Relaxed crystal structures

Mg3Sn2O7 (Cmc21), relaxed in r2SCAN:
{"group": "Cmc2_1", "cell": {"a": 18.393, "b": 5.312, "c": 5.421}, "sites": [["Mg", "4a", 0, 0.2394, 0], ["Mg", "8b", 0.2002, 0.2651, 0.0958], ["Sn", "8b", 0.1054, 0.2523, 0.5374], ["O", "4a", 0, 0.1225, 0.625], ["O", "8b", 0.077, 0.411, 0.2026], ["O", "8b", 0.1371, 0.0691, 0.8491], ["O", "8b", 0.2075, 0.3806, 0.4626]]}

La2MgSnO6 (P21/c), relaxed in r2SCAN:
{"group": "P2_1/c", "cell": {"a": 5.64, "b": 5.732, "c": 9.804, "beta": 124.98}, "sites": [["La", "4e", 0.2389, 0.0412, 0.7496], ["Mg", "2a", 0, 0, 0], ["Sn", "2d", 0.5, 0, 0.5], ["O", "4e", 0.1613, 0.2066, 0.4519], ["O", "4e", 0.245, 0.7097, 0.4507], ["O", "4e", 0.3426, 0.0268, 0.2516]]}

K2MgSnO4 (I-4), relaxed in r2SCAN:
{"group": "I-4", "cell": {"a": 5.841, "c": 7.895}, "sites": [["K", "2a", 0, 0, 0], ["K", "2c", 0, 0.5, 0.25], ["Mg", "2b", 0, 0, 0.5], ["Sn", "2d", 0, 0.5, 0.75], ["O", "8g", 0.1465, 0.2542, 0.6204]]}

MgSn2O3 (Pnma), relaxed in HSEsol:
{"group": "Pnma", "cell": {"a": 6.196, "b": 3.584, "c": 16.377}, "sites": [["Mg", "4c", 0.2199, 0.25, 0.1679], ["Sn", "4c", 0.2655, 0.25, 0.5038], ["Sn", "4c", 0.354, 0.25, 0.833], ["O", "4c", 0.0424, 0.25, 0.2684], ["O", "4c", 0.0887, 0.25, 0.0506], ["O", "4c", 0.1758, 0.25, 0.6338]]}
